Relaxed surfaces of NbFeTe2 (Pmna)

Miller indices refer to the conventional cell with roughly a = 7.8 Å, b = 7.2 Å, c = 6.2 Å. A slab's termination, or an adsorbate's site, needn't be the most stable one. Unless it was free, the lattice is the bulk crystal's, which may come from another functional.

A (010) slab (8 Fe, 8 Nb and 16 Te atoms, net moment 13.1 μB), relaxed in PBEsol:
32
Lattice="6.2186 0 0 0 7.8276 0 0 0 26.7853" pbc="T T F"
Te 4.664 1.957 7.396
Te 4.664 5.871 7.396
Te 1.567 0 8.044
Te 1.542 3.914 8.044
Fe 4.006 0 8.926
Fe 5.322 3.914 8.926
Nb 6.218 1.603 9.73
Nb 3.11 2.311 9.73
Nb 3.11 5.517 9.73
Nb 6.218 6.224 9.73
Fe 2.213 0 10.553
Fe 0.896 3.914 10.553
Te 4.652 0 11.41
Te 4.676 3.914 11.41
Te 1.555 1.957 12.073
Te 1.555 5.871 12.073
Te 4.664 1.957 14.712
Te 4.664 5.871 14.712
Te 1.567 0 15.375
Te 1.542 3.914 15.375
Fe 4.005 0 16.232
Fe 5.323 3.914 16.232
Nb 0.001 1.603 17.055
Nb 3.108 2.311 17.055
Nb 3.108 5.517 17.055
Nb 0.001 6.224 17.055
Fe 2.212 0 17.859
Fe 0.897 3.914 17.859
Te 4.651 0 18.741
Te 4.677 3.914 18.741
Te 1.555 1.957 19.389
Te 1.555 5.871 19.389
